Relaxed structures from a DFT study of interstitial H at the (101) twin boundary in MnP-type NiSi

They can include metastable forms and reference structures, such as a clean host or a free molecule. Learned potentials proposed many of the starting structures, and made any amorphous part.

A periodic cell (HNi112Si112), relaxed in r2SCAN with the first 40 atoms held:
225
Lattice="6.6893 7.5588 0 -6.6893 7.5588 0 0 0 26.6576" pbc="T T T"
Si -4.18 5.128 0.208
Si 2.509 5.129 0.208
Si -0.836 4.463 0.3
Ni -2.244 6.385 0.345
Ni 0.572 6.385 0.345
Ni 4.445 6.385 0.345
Si -0.836 12.023 0.3
Ni 0.572 13.943 0.345
Ni -2.636 4.137 1.7
Ni 0.964 4.137 1.699
Ni -2.636 11.696 1.7
Ni 0.964 11.696 1.699
Si 0.841 1.821 1.822
Ni -4.182 7.773 1.778
Ni 2.507 7.773 1.778
Si -2.514 9.378 1.822
Si 0.841 9.38 1.822
Si 4.175 9.378 1.822
Ni -0.835 7.816 1.908
Ni 5.854 7.816 1.908
Ni -0.835 4.036 24.75
Ni -0.835 11.595 24.75
Si -2.514 5.599 24.836
Si 0.841 5.6 24.835
Si 4.175 5.599 24.836
Si 0.841 13.159 24.835
Ni 2.507 3.994 24.88
Ni 2.507 11.553 24.88
Ni -5.725 7.917 24.958
Ni -2.636 7.916 24.958
Ni 0.964 7.916 24.958
Ni 4.053 7.916 24.958
Ni -2.244 2.605 26.313
Ni 0.572 2.605 26.313
Ni -2.244 10.165 26.313
Ni 0.572 10.164 26.313
Si -0.836 8.243 26.357
Si 5.853 8.243 26.357
Si -4.18 8.908 26.449
Si 2.509 8.908 26.449
Si -2.507 6.304 2.583
Si 0.832 6.302 2.583
Si 4.183 6.303 2.583
Si 0.831 13.861 2.583
Si -0.837 4.368 3.191
Si -0.836 11.926 3.191
Si 2.507 4.403 3.313
Si 2.508 11.963 3.313
Si -4.184 8.862 3.826
Si 2.509 8.861 3.826
Si -0.839 1.302 3.883
Si -0.835 8.862 3.882
Ni -2.506 2.866 4.025
Ni 0.828 2.866 4.024
Ni -2.505 10.424 4.023
Ni 0.832 10.425 4.024
Ni -4.184 6.61 4.131
Ni -0.836 6.574 4.136
Ni 2.506 6.609 4.131
Ni -0.837 14.132 4.137
Ni -2.514 8.214 5.449
Ni -0.835 4.366 5.498
Ni 2.507 4.367 5.539
Ni -5.852 8.216 5.455
Ni 0.846 8.216 5.455
Ni 4.175 8.213 5.455
Ni -0.833 11.926 5.498
Ni 2.509 11.924 5.54
Si -2.507 5.947 5.674
Si 4.182 5.948 5.677
Si 0.835 5.955 5.688
Si 0.836 13.514 5.689
Si -2.507 2.856 6.294
Si 0.828 2.861 6.293
Si -2.507 10.416 6.288
Si 0.837 10.42 6.294
Si -4.185 8.493 7.02
Si -0.833 8.487 7.015
Si 2.507 8.492 7.034
Si 5.854 8.486 7.029
Si -4.182 5.4 7.643
Si -0.839 5.393 7.629
Si 2.502 5.404 7.642
Si -0.834 12.955 7.629
Ni -5.854 6.983 7.817
Ni -2.51 6.982 7.777
Ni 0.83 6.983 7.816
Ni 4.18 6.983 7.787
Ni -0.843 3.133 7.866
Ni 2.507 3.137 7.858
Ni -0.839 10.693 7.854
Ni 2.512 10.695 7.87
Ni -2.507 4.741 9.194
Ni 0.832 4.774 9.182
Ni 4.182 4.759 9.177
Ni 0.838 12.333 9.182
Ni -4.184 8.479 9.282
Ni -0.833 8.479 9.282
Ni 2.501 8.489 9.301
Ni 5.861 8.488 9.302
Si 0.843 2.488 9.443
Si 0.827 10.047 9.443
Si -2.509 10.042 9.452
Si 4.181 10.046 9.497
Si -2.508 6.949 10.006
Si 4.181 6.963 10.023
Si -5.838 6.987 10.121
Si 0.818 6.987 10.12
Si -4.189 5.045 10.74
Si -0.827 5.047 10.741
Si 2.498 5.071 10.728
Si -0.826 12.63 10.729
Ni 0.85 3.542 11.414
Ni 0.819 11.101 11.413
Ni -2.51 11.161 11.44
Si -0.83 1.981 11.514
Ni -2.509 3.583 11.532
Si -4.157 9.531 11.5
Si -0.865 9.531 11.5
Si 2.499 9.541 11.515
Ni -4.052 7.212 11.625
Ni -0.967 7.213 11.626
Ni 2.596 7.224 11.617
Ni 5.763 7.224 11.619
Ni -0.576 4.945 12.984
Ni 2.319 4.957 12.98
Si -5.837 6.882 13.043
Si 0.82 6.883 13.043
Ni -0.649 12.515 12.98
Ni 2.247 12.504 12.983
Si -2.509 6.171 13.11
Si 4.179 6.397 13.133
Si 4.181 10.08 13.531
Si -2.509 10.449 13.513
Si 0.85 3.054 13.597
Si 0.824 10.611 13.597
Ni -0.626 1.166 13.679
Ni 2.3 8.724 13.679
Ni -4.312 8.766 13.691
Ni -0.706 8.766 13.691
H -2.511 8.405 13.896
Ni -0.935 3.418 15.031
Ni 2.607 10.977 15.033
Ni 2.581 3.448 15.063
Ni -2.509 7.32 15.129
Ni -0.909 11.007 15.062
Si -4.186 5.726 15.156
Si -0.835 5.725 15.158
Si 2.501 5.763 15.151
Ni -5.831 7.324 15.234
Ni 0.811 7.324 15.234
Ni 4.181 7.355 15.16
Si -0.832 13.32 15.152
Si -0.828 1.261 15.922
Si -4.192 8.839 15.944
Si -0.825 8.839 15.944
Si 2.501 8.818 15.922
Si -2.507 3.163 16.635
Si 0.818 3.194 16.554
Si -2.507 10.726 16.637
Si 0.853 10.752 16.554
Si -2.508 6.257 17.181
Si 0.831 6.262 17.213
Si 4.182 6.256 17.175
Si 0.841 13.82 17.213
Ni -0.835 4.694 17.367
Ni 2.501 4.699 17.362
Ni -0.828 12.257 17.362
Ni 2.508 12.253 17.367
Ni 0.83 0.983 17.483
Ni -2.507 8.516 17.466
Ni 0.841 8.542 17.483
Ni 4.183 8.516 17.471
Ni 0.829 3.196 18.846
Ni -4.178 6.911 18.793
Ni -0.841 6.908 18.797
Ni 2.512 6.908 18.79
Ni 5.849 6.904 18.794
Ni 0.839 10.755 18.846
Ni -2.508 3.196 18.872
Ni -2.509 10.757 18.872
Si -0.84 1.605 19.032
Si -4.184 9.177 19.015
Si -0.836 9.169 19.028
Si 2.511 9.172 19.018
Si -0.835 4.703 19.638
Si 2.506 4.706 19.629
Si -0.834 12.259 19.633
Si 2.507 12.267 19.633
Si -5.857 6.635 20.363
Si -2.506 6.632 20.367
Si 0.833 6.635 20.362
Si 4.183 6.63 20.365
Si 0.834 2.17 20.973
Si -2.507 9.724 20.979
Si 0.838 9.728 20.972
Si 4.182 9.723 20.982
Ni -4.181 8.141 21.118
Ni 2.51 8.139 21.12
Ni -2.514 4.43 21.206
Ni 0.842 4.432 21.203
Ni -0.835 8.143 21.159
Ni 5.854 8.141 21.162
Ni -2.514 11.989 21.205
Ni 0.841 11.991 21.203
Ni -0.837 2.793 22.522
Ni -4.182 10.387 22.526
Ni -0.836 10.351 22.52
Ni 2.507 10.388 22.528
Ni -5.86 6.643 22.633
Ni -2.504 6.643 22.634
Ni 0.831 6.643 22.633
Ni 4.184 6.643 22.633
Si -4.182 5.081 22.831
Si -0.836 5.08 22.775
Si 2.508 5.08 22.831
Si -0.837 12.639 22.775
Si -4.182 8.181 23.345
Si 2.508 8.181 23.345
Si -0.836 8.146 23.466
Si 5.853 8.146 23.467
Si 0.832 2.522 24.074
Si -2.506 10.082 24.074
Si 0.832 10.081 24.074
Si 4.183 10.082 24.075

A periodic cell (HNi112Si112), relaxed in r2SCAN with the first 40 atoms held:
225
Lattice="6.6893 7.5588 0 -6.6893 7.5588 0 0 0 26.6576" pbc="T T T"
Si -4.18 5.128 0.208
Si 2.509 5.129 0.208
Si -0.836 4.463 0.3
Ni -2.244 6.385 0.345
Ni 0.572 6.385 0.345
Ni 4.445 6.385 0.345
Si -0.836 12.023 0.3
Ni 0.572 13.943 0.345
Ni -2.636 4.137 1.7
Ni 0.964 4.137 1.699
Ni -2.636 11.696 1.7
Ni 0.964 11.696 1.699
Si 0.841 1.821 1.822
Ni -4.182 7.773 1.778
Ni 2.507 7.773 1.778
Si -2.514 9.378 1.822
Si 0.841 9.38 1.822
Si 4.175 9.378 1.822
Ni -0.835 7.816 1.908
Ni 5.854 7.816 1.908
Ni -0.835 4.036 24.75
Ni -0.835 11.595 24.75
Si -2.514 5.599 24.836
Si 0.841 5.6 24.835
Si 4.175 5.599 24.836
Si 0.841 13.159 24.835
Ni 2.507 3.994 24.88
Ni 2.507 11.553 24.88
Ni -5.725 7.917 24.958
Ni -2.636 7.916 24.958
Ni 0.964 7.916 24.958
Ni 4.053 7.916 24.958
Ni -2.244 2.605 26.313
Ni 0.572 2.605 26.313
Ni -2.244 10.165 26.313
Ni 0.572 10.164 26.313
Si -0.836 8.243 26.357
Si 5.853 8.243 26.357
Si -4.18 8.908 26.449
Si 2.509 8.908 26.449
Si -2.506 6.303 2.584
Si 0.83 6.301 2.584
Si 4.183 6.303 2.584
Si 0.833 13.86 2.584
Si -0.837 4.366 3.195
Si -0.836 11.925 3.191
Si 2.507 4.402 3.313
Si 2.508 11.961 3.316
Si -4.182 8.861 3.828
Si 2.506 8.861 3.827
Si -0.836 1.302 3.884
Si -0.838 8.86 3.884
Ni -2.505 2.865 4.028
Ni 0.83 2.865 4.027
Ni -2.505 10.423 4.027
Ni 0.83 10.423 4.027
Ni -4.182 6.609 4.133
Ni -0.838 6.573 4.139
Ni 2.503 6.609 4.13
Ni -0.834 14.132 4.136
Ni -0.834 4.367 5.504
Ni 2.506 4.361 5.54
Ni -5.845 8.215 5.46
Ni -2.514 8.211 5.457
Ni 0.839 8.215 5.46
Ni 4.175 8.213 5.451
Ni -0.832 11.921 5.498
Ni 2.508 11.925 5.545
Si -2.507 5.946 5.683
Si 4.182 5.941 5.663
Si 0.835 5.954 5.691
Si 0.836 13.513 5.691
Si -2.507 2.856 6.295
Si 0.832 2.86 6.299
Si -2.507 10.411 6.295
Si 0.832 10.419 6.299
Si -4.184 8.49 7.035
Si -0.834 8.484 7.031
Si 2.503 8.497 7.028
Si 5.858 8.491 7.023
Si -0.836 5.394 7.638
Si 2.504 5.395 7.639
Si -0.836 12.946 7.625
Si -4.185 5.402 7.651
Ni 4.179 6.982 7.75
Ni -5.862 6.981 7.826
Ni -2.51 6.982 7.789
Ni 0.837 6.981 7.826
Ni -0.842 3.132 7.87
Ni 2.511 3.132 7.873
Ni -0.843 10.687 7.869
Ni 2.512 10.694 7.874
Ni -2.507 4.74 9.198
Ni 0.838 4.776 9.191
Ni -2.507 12.281 9.186
Ni 0.831 12.335 9.191
Ni -4.186 8.482 9.305
Ni -0.831 8.482 9.305
Ni 2.514 8.481 9.302
Ni 5.847 8.481 9.303
Si 0.833 2.485 9.441
Si 0.837 10.044 9.441
Si -2.509 10.04 9.509
Si 4.181 10.051 9.505
Si 4.181 6.914 9.947
Si -2.508 6.946 10.02
Si -5.864 6.982 10.131
Si 0.844 6.982 10.132
Si -4.186 5.045 10.743
Si -0.831 5.046 10.744
Si 2.51 5.035 10.741
Si -0.838 12.595 10.741
Ni 0.84 3.532 11.419
Ni 0.829 11.09 11.419
Si -0.833 1.985 11.505
Si -4.178 9.524 11.51
Si -0.843 9.523 11.51
Si 2.502 9.544 11.505
Ni -2.51 3.577 11.558
Ni -4.069 7.208 11.627
Ni -0.95 7.208 11.628
Ni 2.673 7.212 11.632
Ni 5.688 7.213 11.633
Ni -2.509 11.13 11.58
H 4.18 7.562 12.215
Ni -0.571 4.96 12.984
Ni 2.215 4.955 12.985
Si -5.86 6.885 13.033
Si 0.842 6.885 13.033
Ni -0.545 12.514 12.985
Ni 2.241 12.52 12.984
Si -2.51 6.213 13.11
Si 4.179 6.003 13.215
Si 0.831 3.1 13.631
Si -2.509 9.939 13.556
Si 4.18 10.019 13.554
Si 0.841 10.659 13.632
Ni -0.56 1.191 13.674
Ni -4.458 8.734 13.676
Ni -0.56 8.734 13.676
Ni 2.231 8.75 13.674
Ni -0.963 3.435 15.035
Ni 2.634 3.425 15.028
Ni -0.963 10.985 15.027
Ni 2.634 10.994 15.036
Ni 4.18 7.322 15.112
Ni -2.509 7.359 15.095
Si -0.845 5.75 15.153
Si 2.488 5.739 15.176
Si -4.175 5.751 15.152
Ni -5.856 7.309 15.242
Ni 0.836 7.309 15.242
Si -0.819 13.297 15.177
Si -0.841 1.26 15.911
Si -4.187 8.821 15.918
Si -0.83 8.822 15.917
Si 2.512 8.818 15.911
Si 0.832 3.199 16.526
Si 0.838 10.758 16.526
Si -2.508 3.16 16.648
Si -2.508 10.724 16.644
Si -2.508 6.271 17.154
Si 0.831 6.266 17.224
Si 4.181 6.259 17.172
Si 0.84 13.825 17.224
Ni -0.836 4.704 17.359
Ni 2.5 4.699 17.361
Ni -0.828 12.257 17.361
Ni 2.509 12.264 17.358
Ni 0.83 0.993 17.469
Ni -2.507 8.519 17.462
Ni 4.182 8.512 17.465
Ni 0.839 8.552 17.469
Ni 0.831 3.201 18.832
Ni -4.174 6.915 18.786
Ni -0.845 6.912 18.791
Ni 2.512 6.914 18.789
Ni 5.847 6.91 18.793
Ni 0.835 10.76 18.832
Ni -2.509 3.202 18.875
Ni -2.509 10.762 18.873
Si -0.838 1.612 19.026
Si -4.184 9.18 19.01
Si -0.836 9.172 19.023
Si 2.507 9.179 19.012
Si -0.835 4.707 19.631
Si 2.504 4.712 19.629
Si -0.832 12.265 19.634
Si 2.507 12.272 19.627
Si -5.855 6.64 20.36
Si -2.507 6.634 20.365
Si 0.831 6.64 20.36
Si 4.183 6.633 20.364
Si 0.836 2.175 20.966
Si -2.507 9.726 20.978
Si 0.836 9.734 20.966
Si 4.182 9.725 20.979
Ni -4.181 8.145 21.115
Ni 2.507 8.144 21.115
Ni -2.514 4.432 21.204
Ni 0.84 4.435 21.199
Ni -0.835 8.146 21.156
Ni 5.855 8.145 21.157
Ni -2.514 11.99 21.203
Ni 0.843 11.994 21.199
Ni -0.836 2.794 22.519
Ni -4.183 10.389 22.525
Ni -0.836 10.353 22.519
Ni 2.507 10.388 22.525
Ni -5.859 6.645 22.631
Ni -2.505 6.645 22.632
Ni 0.83 6.645 22.631
Ni 4.185 6.644 22.631
Si -4.182 5.081 22.83
Si -0.837 5.081 22.774
Si 2.507 5.082 22.83
Si -0.836 12.64 22.774
Si -4.182 8.183 23.343
Si 2.507 8.182 23.343
Si -0.836 8.147 23.464
Si 5.853 8.147 23.465
Si 0.832 2.523 24.073
Si -2.506 10.083 24.073
Si 0.832 10.081 24.073
Si 4.183 10.082 24.074

A periodic cell (HNi112Si112), relaxed in r2SCAN with the first 40 atoms held:
225
Lattice="6.6893 7.5588 0 -6.6893 7.5588 0 0 0 26.6576" pbc="T T T"
Si -4.18 5.128 0.208
Si 2.509 5.129 0.208
Si -0.836 4.463 0.3
Ni -2.244 6.385 0.345
Ni 0.572 6.385 0.345
Ni 4.445 6.385 0.345
Si -0.836 12.023 0.3
Ni 0.572 13.943 0.345
Ni -2.636 4.137 1.7
Ni 0.964 4.137 1.699
Ni -2.636 11.696 1.7
Ni 0.964 11.696 1.699
Si 0.841 1.821 1.822
Ni -4.182 7.773 1.778
Ni 2.507 7.773 1.778
Si -2.514 9.378 1.822
Si 0.841 9.38 1.822
Si 4.175 9.378 1.822
Ni -0.835 7.816 1.908
Ni 5.854 7.816 1.908
Ni -0.835 4.036 24.75
Ni -0.835 11.595 24.75
Si -2.514 5.599 24.836
Si 0.841 5.6 24.835
Si 4.175 5.599 24.836
Si 0.841 13.159 24.835
Ni 2.507 3.994 24.88
Ni 2.507 11.553 24.88
Ni -5.725 7.917 24.958
Ni -2.636 7.916 24.958
Ni 0.964 7.916 24.958
Ni 4.053 7.916 24.958
Ni -2.244 2.605 26.313
Ni 0.572 2.605 26.313
Ni -2.244 10.165 26.313
Ni 0.572 10.164 26.313
Si -0.836 8.243 26.357
Si 5.853 8.243 26.357
Si -4.18 8.908 26.449
Si 2.509 8.908 26.449
Si -2.506 6.303 2.583
Si 0.831 6.301 2.583
Si 4.182 6.303 2.583
Si 0.831 13.86 2.583
Si -0.837 4.367 3.191
Si -0.837 11.925 3.19
Si 2.507 4.402 3.313
Si 2.508 11.962 3.312
Si -4.183 8.86 3.826
Si 2.507 8.86 3.825
Si -0.838 1.3 3.883
Si -0.837 8.86 3.883
Ni -2.505 2.864 4.024
Ni 0.829 2.864 4.024
Ni -2.506 10.422 4.025
Ni 0.83 10.423 4.022
Ni -4.183 6.608 4.13
Ni -0.837 6.573 4.137
Ni 2.506 6.608 4.131
Ni -0.838 14.131 4.136
Ni -0.837 4.364 5.499
Ni 2.507 4.362 5.54
Ni -5.849 8.212 5.455
Ni -2.515 8.21 5.453
Ni 0.843 8.212 5.454
Ni 4.173 8.209 5.452
Ni -0.835 11.921 5.496
Ni 2.509 11.92 5.538
Si -2.508 5.945 5.677
Si 4.181 5.943 5.675
Si 0.835 5.95 5.688
Si 0.836 13.508 5.683
Si -2.509 2.852 6.292
Si 0.829 2.858 6.294
Si -2.508 10.412 6.292
Si 0.836 10.415 6.29
Si -4.186 8.49 7.026
Si -0.833 8.48 7.019
Si 2.505 8.486 7.028
Si 5.852 8.483 7.02
Si -4.183 5.395 7.64
Si -0.84 5.391 7.631
Si 2.502 5.397 7.643
Si -0.838 12.947 7.626
Ni -5.857 6.978 7.808
Ni -2.514 6.979 7.785
Ni 0.831 6.978 7.816
Ni 4.179 6.977 7.782
Ni -0.845 3.129 7.861
Ni 2.506 3.131 7.864
Ni -0.834 10.686 7.856
Ni 2.51 10.689 7.868
Ni -2.508 4.742 9.192
Ni 4.179 4.74 9.18
Ni 0.832 4.767 9.185
Ni 0.836 12.319 9.177
Ni -4.191 8.48 9.299
Ni -0.83 8.471 9.291
Ni 2.506 8.477 9.294
Ni 5.855 8.477 9.292
Si 0.825 2.485 9.443
Si 0.835 10.036 9.447
Si -2.495 10.036 9.452
Si 4.181 10.04 9.485
Si -2.508 6.948 10.02
Si 4.181 6.945 10.015
Si -5.874 6.956 10.093
Si 0.836 6.972 10.115
Si -4.187 5.03 10.734
Si 2.502 5.046 10.739
Si -0.834 5.051 10.741
Si -0.832 12.606 10.724
Ni 0.824 3.535 11.426
Si -4.146 9.599 11.441
Ni 0.831 11.093 11.424
Si -0.85 1.959 11.511
Ni -2.507 3.569 11.513
Si -0.835 9.517 11.501
Si 2.51 9.527 11.508
Ni -2.487 11.134 11.482
Ni -4.104 7.199 11.609
Ni -0.936 7.211 11.621
Ni 2.609 7.213 11.615
Ni 5.748 7.198 11.625
H -5.036 8.225 12.391
Ni -4.377 4.949 12.977
Ni -0.616 4.962 12.985
Ni 2.282 4.963 12.984
Si 0.836 6.869 13.048
Ni -0.709 12.457 12.975
Si -2.5 6.33 13.135
Si 4.155 6.359 13.142
Si 0.753 14.259 13.122
Si 4.179 10.096 13.524
Si -2.473 10.191 13.522
Si 0.826 3.104 13.63
Si 0.842 10.636 13.616
Ni -0.628 1.167 13.681
Ni -0.622 8.743 13.678
Ni 2.292 8.731 13.679
Ni -4.348 8.795 13.704
Ni -0.955 3.436 15.039
Ni 2.614 3.445 15.048
Ni 2.62 10.994 15.038
Si -4.173 5.751 15.148
Ni -2.514 7.357 15.148
Ni -0.927 10.996 15.054
Si -0.846 5.751 15.158
Si 2.506 5.754 15.158
Ni -5.845 7.331 15.241
Ni 0.831 7.32 15.24
Ni 4.177 7.355 15.158
Si -0.849 13.309 15.152
Si -0.835 1.274 15.92
Si -4.174 8.837 15.942
Si -0.832 8.83 15.922
Si 2.503 8.829 15.923
Si 0.83 3.203 16.538
Si 0.846 10.755 16.545
Si -2.511 3.169 16.648
Si -2.503 10.733 16.648
Si -2.507 6.265 17.177
Si 0.834 6.266 17.215
Si 4.182 6.261 17.181
Si 0.843 13.829 17.216
Ni -0.833 4.702 17.366
Ni 2.503 4.703 17.366
Ni -0.822 12.265 17.364
Ni 2.505 12.263 17.367
Ni 0.832 0.993 17.473
Ni -2.499 8.523 17.477
Ni 0.835 8.549 17.478
Ni 4.183 8.521 17.473
Ni 0.833 3.201 18.84
Ni -4.176 6.916 18.794
Ni -0.839 6.912 18.798
Ni 2.51 6.913 18.793
Ni 5.851 6.911 18.795
Ni 0.837 10.761 18.844
Ni -2.508 3.202 18.878
Ni -2.507 10.762 18.879
Si -0.836 1.612 19.03
Si -4.183 9.181 19.015
Si -0.833 9.173 19.032
Si 2.507 9.178 19.016
Si -0.833 4.706 19.637
Si 2.505 4.711 19.631
Si -0.832 12.265 19.635
Si 2.507 12.272 19.633
Si -5.856 6.64 20.364
Si -2.504 6.635 20.367
Si 0.833 6.638 20.365
Si 4.184 6.635 20.365
Si 0.836 2.174 20.969
Si -2.506 9.726 20.983
Si 0.838 9.733 20.971
Si 4.183 9.726 20.983
Ni -4.18 8.144 21.118
Ni 2.509 8.143 21.119
Ni -2.513 4.433 21.207
Ni 0.843 4.435 21.204
Ni -0.833 8.146 21.161
Ni 5.855 8.145 21.16
Ni -2.513 11.992 21.205
Ni 0.843 11.994 21.204
Ni -0.836 2.795 22.521
Ni -4.183 10.389 22.526
Ni -0.835 10.353 22.521
Ni 2.507 10.389 22.528
Ni -5.859 6.645 22.633
Ni -2.504 6.645 22.634
Ni 0.831 6.645 22.634
Ni 4.185 6.644 22.633
Si -4.182 5.082 22.831
Si -0.836 5.082 22.776
Si 2.508 5.082 22.831
Si -0.836 12.64 22.776
Si -4.182 8.183 23.345
Si 2.508 8.182 23.345
Si -0.836 8.147 23.467
Si 5.853 8.147 23.467
Si 0.832 2.523 24.074
Si -2.506 10.083 24.074
Si 0.833 10.081 24.075
Si 4.184 10.082 24.075

A periodic cell (HNi112Si112), relaxed in r2SCAN with the first 40 atoms held:
225
Lattice="6.6893 7.5588 0 -6.6893 7.5588 0 0 0 26.6576" pbc="T T T"
Si -4.18 5.128 0.208
Si 2.509 5.129 0.208
Si -0.836 4.463 0.3
Ni -2.244 6.385 0.345
Ni 0.572 6.385 0.345
Ni 4.445 6.385 0.345
Si -0.836 12.023 0.3
Ni 0.572 13.943 0.345
Ni -2.636 4.137 1.7
Ni 0.964 4.137 1.699
Ni -2.636 11.696 1.7
Ni 0.964 11.696 1.699
Si 0.841 1.821 1.822
Ni -4.182 7.773 1.778
Ni 2.507 7.773 1.778
Si -2.514 9.378 1.822
Si 0.841 9.38 1.822
Si 4.175 9.378 1.822
Ni -0.835 7.816 1.908
Ni 5.854 7.816 1.908
Ni -0.835 4.036 24.75
Ni -0.835 11.595 24.75
Si -2.514 5.599 24.836
Si 0.841 5.6 24.835
Si 4.175 5.599 24.836
Si 0.841 13.159 24.835
Ni 2.507 3.994 24.88
Ni 2.507 11.553 24.88
Ni -5.725 7.917 24.958
Ni -2.636 7.916 24.958
Ni 0.964 7.916 24.958
Ni 4.053 7.916 24.958
Ni -2.244 2.605 26.313
Ni 0.572 2.605 26.313
Ni -2.244 10.165 26.313
Ni 0.572 10.164 26.313
Si -0.836 8.243 26.357
Si 5.853 8.243 26.357
Si -4.18 8.908 26.449
Si 2.509 8.908 26.449
Si -2.506 6.303 2.583
Si 0.832 6.302 2.584
Si 4.182 6.303 2.583
Si 0.832 13.862 2.583
Si -0.838 4.368 3.191
Si -0.837 11.927 3.191
Si 2.509 4.403 3.313
Si 2.508 11.963 3.313
Si -4.18 8.862 3.826
Si 2.506 8.861 3.826
Si -0.839 1.303 3.883
Si -0.836 8.86 3.883
Ni -2.507 2.865 4.024
Ni 0.83 2.866 4.022
Ni -2.503 10.424 4.024
Ni 0.83 10.425 4.025
Ni -4.181 6.61 4.131
Ni -0.839 6.573 4.137
Ni 2.508 6.609 4.131
Ni -0.84 14.133 4.136
Ni -5.848 8.214 5.449
Ni -0.837 4.367 5.498
Ni 2.511 4.366 5.539
Ni -2.511 8.215 5.454
Ni 0.842 8.213 5.455
Ni 4.17 8.216 5.454
Ni -0.836 11.925 5.498
Ni 2.509 11.924 5.539
Si 0.836 5.948 5.677
Si -2.507 5.954 5.688
Si 4.183 5.954 5.688
Si 0.835 13.506 5.675
Si -2.511 2.861 6.294
Si 0.832 2.857 6.288
Si -2.502 10.419 6.293
Si 0.831 10.414 6.294
Si -4.177 8.492 7.02
Si -0.839 8.486 7.029
Si 2.509 8.492 7.034
Si 5.848 8.486 7.015
Si -4.184 5.4 7.643
Si -0.843 5.396 7.629
Si 2.51 5.403 7.642
Si -0.838 12.951 7.63
Ni -5.857 6.981 7.777
Ni -2.513 6.982 7.816
Ni 0.833 6.982 7.787
Ni 4.182 6.982 7.816
Ni -0.837 3.134 7.854
Ni 2.506 3.136 7.858
Ni -0.833 10.691 7.866
Ni 2.501 10.694 7.87
Ni -2.51 4.774 9.181
Ni 0.834 4.758 9.177
Ni 4.185 4.774 9.182
Ni 0.834 12.3 9.194
Ni -4.178 8.479 9.283
Ni -0.845 8.487 9.301
Ni 2.516 8.488 9.301
Ni 5.849 8.477 9.282
Si -2.517 10.047 9.443
Si 4.188 10.047 9.442
Si 0.834 2.482 9.452
Si 0.834 10.045 9.496
Si -5.855 6.95 10.007
Si 0.834 6.963 10.023
Si -2.525 6.986 10.119
Si 4.196 6.986 10.119
Si -4.173 5.045 10.74
Si -0.847 5.071 10.729
Si 2.518 5.07 10.728
Si -0.845 12.605 10.741
Ni -2.495 3.542 11.414
Ni 0.833 3.601 11.44
Ni -2.525 11.101 11.413
Si -0.813 1.971 11.5
Si -4.209 9.532 11.501
Si -0.847 9.539 11.515
Si 2.514 9.54 11.515
Ni 0.833 11.142 11.531
Ni -4.31 7.212 11.625
Ni -0.75 7.223 11.618
Ni 2.419 7.223 11.617
Ni 5.98 7.212 11.626
Ni -3.923 4.944 12.983
Ni -1.024 4.957 12.98
Ni 2.694 4.956 12.98
Si -2.526 6.881 13.045
Si 4.195 6.881 13.045
Ni -1.096 12.505 12.984
Si 0.835 6.402 13.133
Si 0.836 13.734 13.11
Si 0.837 2.894 13.515
Si 0.836 10.085 13.531
Si -2.496 3.052 13.597
Si -2.522 10.61 13.595
Ni -0.967 1.207 13.692
Ni -1.043 8.724 13.679
Ni 2.715 8.724 13.679
Ni -4.049 8.766 13.692
H -5.861 8.41 13.897
Ni -0.74 10.977 15.032
Ni 2.411 10.977 15.033
Ni -0.766 3.448 15.062
Ni 2.438 3.448 15.063
Ni -5.857 7.321 15.128
Si -4.179 5.727 15.155
Si -0.845 5.762 15.152
Si 2.512 5.763 15.151
Ni -2.533 7.325 15.235
Ni 4.203 7.325 15.235
Ni 0.834 7.355 15.162
Si -0.842 13.284 15.157
Si -0.848 1.281 15.945
Si -4.17 8.839 15.944
Si -0.845 8.82 15.922
Si 2.516 8.819 15.922
Si -2.526 3.194 16.555
Si 0.835 3.168 16.636
Si 0.835 10.722 16.634
Si -2.491 10.753 16.555
Si -2.513 6.262 17.214
Si 0.835 6.256 17.175
Si 4.186 6.261 17.214
Si 0.835 13.816 17.18
Ni -0.845 4.698 17.362
Ni 2.516 4.699 17.362
Ni -0.837 12.253 17.367
Ni 2.509 12.254 17.367
Ni 0.834 0.958 17.466
Ni -2.502 8.542 17.483
Ni 0.835 8.516 17.471
Ni 4.177 8.542 17.483
Ni -2.515 3.197 18.847
Ni -4.187 6.912 18.793
Ni -0.834 6.904 18.794
Ni 2.504 6.907 18.79
Ni 5.856 6.908 18.798
Ni -2.504 10.756 18.847
Ni 0.833 3.198 18.872
Ni 0.833 10.755 18.872
Si -0.84 1.61 19.028
Si -4.181 9.177 19.015
Si -0.835 9.165 19.032
Si 2.504 9.172 19.019
Si -0.84 4.7 19.634
Si 2.51 4.706 19.629
Si -0.838 12.261 19.638
Si 2.509 12.268 19.633
Si -5.857 6.631 20.368
Si -2.506 6.636 20.363
Si 0.832 6.63 20.365
Si 4.182 6.636 20.363
Si 0.835 2.166 20.979
Si -2.505 9.728 20.973
Si 0.835 9.723 20.982
Si 4.18 9.728 20.973
Ni -4.18 8.141 21.118
Ni 2.508 8.139 21.12
Ni -2.514 4.432 21.203
Ni 0.841 4.43 21.206
Ni -0.835 8.141 21.162
Ni 5.853 8.142 21.16
Ni -2.515 11.991 21.203
Ni 0.841 11.989 21.207
Ni -0.839 2.792 22.52
Ni -4.181 10.387 22.526
Ni -0.838 10.352 22.522
Ni 2.508 10.388 22.528
Ni -5.859 6.644 22.634
Ni -2.505 6.643 22.633
Ni 0.83 6.643 22.633
Ni 4.184 6.643 22.633
Si -4.181 5.081 22.831
Si -0.837 5.08 22.774
Si 2.507 5.08 22.831
Si -0.838 12.639 22.775
Si -4.181 8.182 23.345
Si 2.508 8.181 23.345
Si -0.837 8.146 23.468
Si 5.852 8.146 23.466
Si 0.832 2.522 24.073
Si -2.506 10.082 24.075
Si 0.832 10.081 24.075
Si 4.183 10.082 24.075
